Relaxed surfaces of Y2CrB6 (Pbam)

Miller indices refer to the conventional cell with roughly a = 9.1 Å, b = 11.5 Å, c = 3.6 Å. A slab's termination, or an adsorbate's site, needn't be the most stable one. Unless it was free, the lattice is the bulk crystal's, which may come from another functional.

A (010) slab (48 B, 8 Cr and 16 Y atoms), relaxed in r2SCAN with the first 28 atoms held:
72
Lattice="3.6032 0 0 0 18.3929 0 0 0 26.4277" pbc="T T F"
B 1.802 6.522 11.055
B 1.802 15.719 11.055
B 1.802 0.154 11.328
B 1.802 9.35 11.328
B 1.802 3.385 11.623
B 1.802 12.582 11.623
Cr 0 7.917 11.699
Cr 0 17.114 11.699
Y 0 5.131 12.274
Y 0 14.328 12.274
Y 0 1.618 12.781
B 1.802 6.925 12.831
Y 0 10.814 12.781
B 1.802 16.121 12.831
B 1.802 8.709 12.996
B 1.802 17.905 12.996
B 1.802 3.634 13.431
B 1.802 12.83 13.431
B 1.802 5.562 14.114
B 1.802 14.759 14.114
B 1.802 0.488 14.549
B 1.802 9.684 14.549
B 1.802 2.272 14.714
B 1.802 11.468 14.714
Y 0 7.579 14.764
Y 0 16.775 14.764
Y 0 4.065 15.271
Y 0 13.262 15.271
B 1.802 0.726 7.994
B 1.802 9.923 7.994
B 1.802 8.383 8.408
B 1.802 17.58 8.408
B 1.802 2.277 8.864
B 1.802 3.992 8.933
B 1.802 11.474 8.864
B 1.802 13.188 8.933
Y 0 6.306 8.951
Y 0 15.503 8.951
Y 0 0.551 9.526
Y 0 9.748 9.526
Cr 0 3.341 9.94
Cr 0 12.538 9.94
B 1.802 7.983 10.149
B 1.802 17.179 10.149
B 1.802 4.778 10.447
B 1.802 13.974 10.447
B 1.802 1.922 10.714
B 1.802 11.119 10.714
Cr 0 1.265 15.91
B 1.802 5.828 15.874
Cr 0 10.462 15.91
B 1.802 15.025 15.874
B 1.802 9.029 16.276
B 1.802 18.225 16.276
B 1.802 2.672 16.467
B 1.802 11.868 16.467
B 1.802 7.309 16.809
B 1.802 16.506 16.809
B 1.802 4.422 17.025
B 1.802 13.619 17.025
B 1.802 1.214 17.383
B 1.802 10.411 17.383
Cr 0 5.875 17.526
Cr 0 15.072 17.526
Y 0 8.649 18.332
Y 0 17.846 18.332
Y 0 3.072 18.497
B 1.802 6.714 18.454
Y 0 12.268 18.497
B 1.802 15.91 18.454
B 1.802 5.068 18.612
B 1.802 14.265 18.612

A (110) slab (48 B, 8 Cr and 16 Y atoms, net moment 1.4 μB), relaxed in r2SCAN with the first 36 atoms held:
72
Lattice="3.6032 0 0 0 14.7767 0 0 0 30.751" pbc="T T F"
B 1.802 9.963 11.892
Cr 0 11.47 12.08
B 1.802 5.26 12.191
Y 0 14.658 12.45
B 1.802 1.967 12.655
B 1.802 6.9 12.982
B 1.802 12.645 13.101
B 1.802 3.671 13.194
B 1.802 10.869 13.433
Y 0 8.82 13.673
Y 0 5.347 14.039
Cr 0 2.493 14.085
B 1.802 0.992 14.155
B 1.802 13.91 14.422
B 1.802 7.056 14.847
Y 0 12.074 14.873
B 1.802 3.751 14.999
B 1.802 10.249 15.199
B 1.802 2.127 15.578
B 1.802 8.626 15.778
Y 0 0.303 15.904
B 1.802 5.321 15.93
B 1.802 13.244 16.355
B 1.802 11.385 16.622
Y 0 7.03 16.739
Cr 0 9.883 16.692
Y 0 3.557 17.104
B 1.802 1.508 17.345
B 1.802 8.705 17.584
B 1.802 14.508 17.676
B 1.802 5.477 17.796
B 1.802 10.41 18.122
Y 0 12.495 18.327
B 1.802 7.117 18.586
Cr 0 0.907 18.697
B 1.802 2.414 18.885
B 1.802 12.592 8.068
B 1.802 1.137 8.413
B 1.802 14.283 8.535
B 1.802 11.204 8.836
Cr 0 0.892 9.441
B 1.802 2.439 9.438
B 1.802 4.073 9.516
Y 0 12.79 9.595
Y 0 9.308 9.885
B 1.802 7.164 10.3
B 1.802 5.44 10.403
B 1.802 14.465 10.38
B 1.802 11.204 10.617
B 1.802 1.383 10.929
Y 0 3.407 11.239
Cr 0 6.597 11.361
B 1.802 12.867 11.421
B 1.802 8.156 11.705
B 1.802 4.252 19.072
Cr 0 5.758 19.316
B 1.802 14.313 19.419
Y 0 8.936 19.658
B 1.802 11.026 19.804
B 1.802 1.174 20.128
B 1.802 6.917 20.328
B 1.802 12.754 20.331
B 1.802 5.161 20.598
Y 0 3.131 20.722
B 1.802 9.982 21.3
Cr 0 11.557 21.297
B 1.802 8.228 21.535
Y 0 14.468 21.511
Y 0 6.339 22.128
B 1.802 12.678 22.061
B 1.802 11.135 22.611
Y 0 9.437 23.212

A (100) slab (96 B, 16 Cr and 32 Y atoms), relaxed in r2SCAN:
144
Lattice="3.6032 0 0 0 23.1273 0 0 0 34.7567" pbc="T T F"
Y 0 18.969 7.509
B 1.802 20.686 8.152
B 1.802 9.097 8.412
Y 0 15.857 8.598
B 1.802 10.647 8.826
B 1.802 22.193 8.843
B 1.802 17.725 9.191
B 1.802 7.775 9.391
Cr 0 9.404 9.409
B 1.802 19.452 9.403
Cr 0 21.106 9.376
B 1.802 6.172 9.552
Y 0 1.035 9.844
Y 0 12.484 9.806
B 1.802 14.655 10.074
B 1.802 3.147 10.223
B 1.802 16.402 10.436
B 1.802 4.847 10.491
B 1.802 10.584 10.516
B 1.802 22.225 10.532
B 1.802 8.763 10.893
B 1.802 20.408 10.872
Y 0 18.338 11.109
Y 0 6.767 11.3
Cr 0 3.729 11.396
Cr 0 15.264 11.417
B 1.802 13.71 11.52
B 1.802 2.142 11.578
B 1.802 0.348 11.824
B 1.802 11.876 11.811
Y 0 10.029 12.248
Y 0 21.625 12.249
B 1.802 4.999 12.325
B 1.802 16.558 12.254
B 1.802 19.787 12.618
B 1.802 8.204 12.674
B 1.802 3.337 12.942
B 1.802 14.89 12.891
B 1.802 18.111 13.242
Y 0 1.501 13.319
B 1.802 6.537 13.322
Y 0 13.057 13.275
B 1.802 11.215 13.752
B 1.802 22.79 13.753
B 1.802 9.406 14.016
Cr 0 19.417 14.043
B 1.802 20.974 13.987
Cr 0 7.853 14.101
Y 0 4.786 14.429
Y 0 16.354 14.367
B 1.802 2.717 14.714
B 1.802 14.266 14.675
B 1.802 18.279 15.026
B 1.802 0.94 15.113
B 1.802 6.715 15.093
B 1.802 12.494 15.089
B 1.802 20.059 15.444
B 1.802 8.495 15.487
Y 0 10.559 15.769
Y 0 22.128 15.762
Cr 0 2.073 16.107
Cr 0 13.627 16.079
B 1.802 15.184 16.136
B 1.802 3.625 16.185
B 1.802 5.434 16.435
B 1.802 16.994 16.374
Y 0 18.832 16.832
B 1.802 0.772 16.894
Y 0 7.268 16.883
B 1.802 12.331 16.878
B 1.802 9.11 17.248
B 1.802 20.672 17.213
B 1.802 2.44 17.544
B 1.802 14.002 17.509
Y 0 4.28 17.926
B 1.802 10.781 17.879
Y 0 15.844 17.874
B 1.802 22.341 17.863
B 1.802 17.678 18.323
B 1.802 6.118 18.383
B 1.802 7.928 18.621
B 1.802 19.487 18.572
Cr 0 21.039 18.65
Cr 0 9.485 18.678
Y 0 0.984 18.995
Y 0 12.553 18.988
B 1.802 3.053 19.313
B 1.802 14.617 19.27
B 1.802 22.172 19.645
B 1.802 4.833 19.731
B 1.802 10.619 19.668
B 1.802 16.397 19.665
B 1.802 20.395 20.043
B 1.802 8.846 20.082
Y 0 18.326 20.329
Y 0 6.758 20.39
Cr 0 3.695 20.714
B 1.802 13.706 20.741
Cr 0 15.259 20.656
B 1.802 2.138 20.771
B 1.802 0.322 21.004
B 1.802 11.897 21.005
B 1.802 16.575 21.435
Y 0 21.611 21.439
B 1.802 5.002 21.515
Y 0 10.056 21.482
B 1.802 19.775 21.815
B 1.802 8.222 21.866
B 1.802 3.325 22.139
B 1.802 14.908 22.083
B 1.802 18.113 22.432
Y 0 1.487 22.508
B 1.802 6.555 22.503
Y 0 13.083 22.509
B 1.802 11.236 22.946
B 1.802 22.764 22.934
B 1.802 9.402 23.237
B 1.802 20.97 23.18
Cr 0 7.849 23.34
Cr 0 19.383 23.361
Y 0 16.345 23.457
Y 0 4.774 23.648
B 1.802 2.704 23.885
B 1.802 14.349 23.864
B 1.802 0.887 24.226
B 1.802 12.528 24.24
B 1.802 6.71 24.321
B 1.802 18.265 24.266
B 1.802 19.965 24.534
B 1.802 8.457 24.683
Y 0 22.077 24.913
Y 0 10.628 24.951
B 1.802 16.94 25.205
Cr 0 13.708 25.348
Cr 0 2.006 25.381
B 1.802 3.661 25.354
B 1.802 15.336 25.366
B 1.802 5.387 25.567
B 1.802 0.919 25.914
B 1.802 12.465 25.931
Y 0 7.256 26.159
B 1.802 14.015 26.345
B 1.802 2.426 26.606
Y 0 4.144 27.249

A (130) slab (96 B, 16 Cr and 32 Y atoms), relaxed in r2SCAN:
144
Lattice="3.6032 0 0 0 29.9177 0 0 0 30.0446" pbc="T T F"
Y 0 21.281 7.407
B 1.802 23.18 7.783
B 1.802 24.789 8.037
B 1.802 19.399 8.078
Y 0 26.703 8.123
Y 0 3.998 8.301
B 1.802 17.811 8.574
B 1.802 5.994 8.683
B 1.802 1.828 9.043
Cr 0 23.822 9.024
Cr 0 18.924 9.248
B 1.802 28.319 9.183
B 1.802 7.553 9.264
B 1.802 22.315 9.278
Y 0 15.844 9.428
B 1.802 20.541 9.394
B 1.802 0.214 9.646
B 1.802 25.234 9.703
B 1.802 13.49 9.807
Cr 0 6.531 9.924
Y 0 9.546 9.931
B 1.802 11.889 9.919
B 1.802 4.963 10.055
Cr 0 1.608 10.219
B 1.802 3.125 10.157
B 1.802 17.753 10.282
B 1.802 26.947 10.264
B 1.802 23.602 10.572
B 1.802 19.523 10.812
Y 0 28.762 10.839
B 1.802 7.732 10.992
B 1.802 14.662 11.171
Y 0 21.562 11.161
Y 0 12.805 11.329
B 1.802 0.593 11.467
B 1.802 6.021 11.527
B 1.802 10.922 11.45
B 1.802 16.373 11.461
Y 0 4.156 11.671
Y 0 25.33 11.723
B 1.802 2.288 11.761
B 1.802 9.225 11.996
Y 0 18.145 12.06
B 1.802 27.402 12.143
B 1.802 23.3 12.366
Cr 0 15.327 12.582
B 1.802 19.983 12.553
B 1.802 29.12 12.699
B 1.802 13.863 12.848
Cr 0 10.461 12.874
Y 0 7.365 13.008
B 1.802 12.002 12.965
B 1.802 5.275 13.202
B 1.802 21.719 13.219
B 1.802 3.198 13.323
B 1.802 16.678 13.257
Y 0 1.109 13.474
B 1.802 26.4 13.544
Cr 0 27.924 13.571
B 1.802 24.53 13.657
B 1.802 9.285 13.787
B 1.802 18.44 13.925
Cr 0 23.072 13.87
B 1.802 15.106 14.112
B 1.802 11 14.354
Y 0 20.266 14.413
B 1.802 29.168 14.49
Y 0 4.33 14.837
B 1.802 6.19 14.77
Y 0 13.079 14.765
B 1.802 2.457 15.023
B 1.802 7.891 15.036
B 1.802 22.026 15.007
B 1.802 27.461 15.021
Y 0 25.588 15.207
Y 0 16.839 15.279
B 1.802 23.728 15.274
B 1.802 0.75 15.554
Y 0 9.652 15.631
B 1.802 18.918 15.69
B 1.802 14.812 15.932
B 1.802 11.478 16.119
Cr 0 6.845 16.174
B 1.802 20.633 16.257
B 1.802 5.387 16.387
Cr 0 1.994 16.472
B 1.802 3.518 16.5
Y 0 28.809 16.569
B 1.802 26.72 16.72
B 1.802 8.198 16.824
B 1.802 13.24 16.787
B 1.802 24.643 16.842
Y 0 22.553 17.036
B 1.802 17.916 17.079
B 1.802 16.054 17.196
Cr 0 19.457 17.169
B 1.802 0.798 17.344
B 1.802 9.934 17.491
Cr 0 14.591 17.462
B 1.802 6.617 17.677
B 1.802 2.516 17.901
Y 0 11.772 17.984
B 1.802 20.693 18.048
Y 0 4.588 18.321
B 1.802 27.63 18.283
Y 0 25.762 18.373
B 1.802 23.897 18.517
B 1.802 13.545 18.583
B 1.802 18.996 18.594
B 1.802 29.325 18.577
Y 0 17.113 18.715
Y 0 8.356 18.883
B 1.802 15.256 18.874
B 1.802 22.187 19.052
Y 0 1.156 19.205
B 1.802 10.394 19.232
B 1.802 6.316 19.472
B 1.802 2.971 19.779
B 1.802 12.164 19.762
Cr 0 28.31 19.825
B 1.802 26.793 19.886
B 1.802 24.955 19.989
B 1.802 18.029 20.125
Y 0 20.372 20.113
Cr 0 23.387 20.119
B 1.802 16.428 20.237
B 1.802 4.684 20.34
B 1.802 29.704 20.398
B 1.802 9.376 20.65
Y 0 14.072 20.617
B 1.802 7.603 20.766
Cr 0 10.994 20.795
B 1.802 22.364 20.78
B 1.802 1.599 20.861
Cr 0 6.095 21.02
B 1.802 28.09 21.001
B 1.802 23.924 21.36
B 1.802 12.107 21.47
Y 0 25.92 21.743
Y 0 3.215 21.921
B 1.802 5.128 22.007
B 1.802 10.519 21.966
B 1.802 6.738 22.261
Y 0 8.637 22.637

A (010) slab (96 B, 16 Cr and 32 Y atoms), relaxed in r2SCAN:
144
Lattice="7.2064 0 0 0 18.3929 0 0 0 27.5452" pbc="T T F"
B 1.802 0.749 7.973
B 1.802 9.946 7.973
B 1.802 8.421 8.361
B 1.802 17.617 8.361
B 1.802 2.264 8.855
B 1.802 3.987 8.937
B 5.405 4.236 8.918
B 1.802 11.461 8.855
B 1.802 13.183 8.937
B 5.405 13.433 8.918
Y 3.614 6.201 9.019
Y 7.196 6.201 9.019
Y 3.614 15.397 9.019
Y 7.196 15.397 9.019
B 5.405 2.608 9.165
B 5.405 11.805 9.165
Y 3.742 0.514 9.344
Y 7.067 0.514 9.344
Y 3.742 9.711 9.344
Y 7.067 9.711 9.344
Cr 0.012 3.319 9.973
Cr 3.591 3.319 9.973
Cr 0.012 12.515 9.973
Cr 3.591 12.515 9.973
B 1.802 7.999 10.102
B 1.802 17.196 10.102
B 5.405 7.949 10.216
B 5.405 17.146 10.216
B 1.802 4.76 10.455
B 5.405 4.783 10.539
B 1.802 13.957 10.455
B 5.405 13.979 10.539
B 1.802 1.872 10.673
B 1.802 11.068 10.673
B 5.405 1.917 10.772
B 5.405 11.114 10.772
B 1.802 6.523 11.034
B 1.802 15.719 11.034
B 5.405 6.514 11.124
B 5.405 15.71 11.124
B 1.802 0.178 11.293
B 5.405 0.157 11.327
B 1.802 9.375 11.293
B 5.405 9.354 11.327
B 1.802 3.35 11.606
Cr 3.606 7.922 11.65
Cr 7.204 7.922 11.65
B 1.802 12.546 11.606
Cr 3.606 17.119 11.65
Cr 7.204 17.119 11.65
B 5.405 3.374 11.693
B 5.405 12.571 11.693
Y 0.003 5.113 12.286
Y 3.6 5.113 12.286
Y 0.003 14.31 12.286
Y 3.6 14.31 12.286
Y 0.01 1.607 12.764
Y 3.593 1.607 12.764
B 1.802 6.933 12.802
Y 0.01 10.804 12.764
Y 3.593 10.804 12.764
B 1.802 16.129 12.802
B 5.405 6.937 12.863
B 5.405 16.133 12.863
B 1.802 8.71 12.969
B 5.405 8.714 13.009
B 1.802 17.907 12.969
B 5.405 17.911 13.009
B 1.802 3.578 13.404
B 1.802 12.775 13.404
B 5.405 3.596 13.457
B 5.405 12.792 13.457
B 1.802 5.601 14.088
B 5.405 5.618 14.142
B 1.802 14.797 14.088
B 5.405 14.815 14.142
B 1.802 0.482 14.537
B 1.802 9.679 14.537
B 5.405 0.486 14.576
B 5.405 9.683 14.576
B 1.802 2.26 14.683
B 5.405 2.264 14.743
B 1.802 11.456 14.683
B 5.405 11.46 14.743
Y 3.613 7.589 14.781
Y 7.197 7.589 14.781
Y 3.613 16.786 14.781
Y 7.197 16.786 14.781
Y 3.607 4.083 15.259
Y 7.203 4.083 15.259
Y 3.607 13.279 15.259
Y 7.203 13.279 15.259
Cr 0.003 1.274 15.896
Cr 3.6 1.274 15.896
B 1.802 5.822 15.852
B 5.405 5.847 15.94
Cr 0.003 10.471 15.896
Cr 3.6 10.471 15.896
B 1.802 15.019 15.852
B 5.405 15.043 15.94
B 1.802 9.039 16.218
B 1.802 18.236 16.218
B 5.405 9.018 16.252
B 5.405 18.215 16.252
B 1.802 2.683 16.421
B 1.802 11.879 16.421
B 5.405 2.674 16.511
B 5.405 11.87 16.511
B 1.802 7.279 16.773
B 1.802 16.476 16.773
B 5.405 7.325 16.872
B 5.405 16.521 16.872
B 1.802 4.414 17.006
B 1.802 13.61 17.006
B 5.405 4.436 17.09
B 5.405 13.633 17.09
B 1.802 1.247 17.33
B 1.802 10.444 17.33
B 5.405 1.197 17.443
B 5.405 10.393 17.443
Cr 3.616 5.878 17.572
Cr 7.194 5.878 17.572
Cr 3.616 15.074 17.572
Cr 7.194 15.074 17.572
Y 0.139 8.682 18.202
Y 3.464 8.682 18.202
Y 0.139 17.879 18.202
Y 3.464 17.879 18.202
B 1.802 6.588 18.38
B 1.802 15.785 18.38
Y 0.011 2.996 18.526
Y 3.592 2.996 18.526
Y 0.011 12.192 18.526
Y 3.592 12.192 18.526
B 1.802 4.96 18.627
B 5.405 5.21 18.609
B 1.802 14.157 18.627
B 5.405 14.406 18.609
B 5.405 6.932 18.69
B 5.405 16.128 18.69
B 5.405 0.775 19.184
B 5.405 9.972 19.184
B 5.405 8.447 19.573
B 5.405 17.644 19.573
